Relaxed crystal structures

Fe3Co5 (P4/mmm), relaxed in r2SCAN:
{"group": "P4/mmm", "cell": {"a": 5.65, "c": 2.832}, "sites": [["Co", "1a", 0, 0, 0], ["Fe", "1c", 0.5, 0.5, 0], ["Fe", "2f", 0, 0.5, 0], ["Co", "4k", 0.2493, 0.2493, 0.5]]}
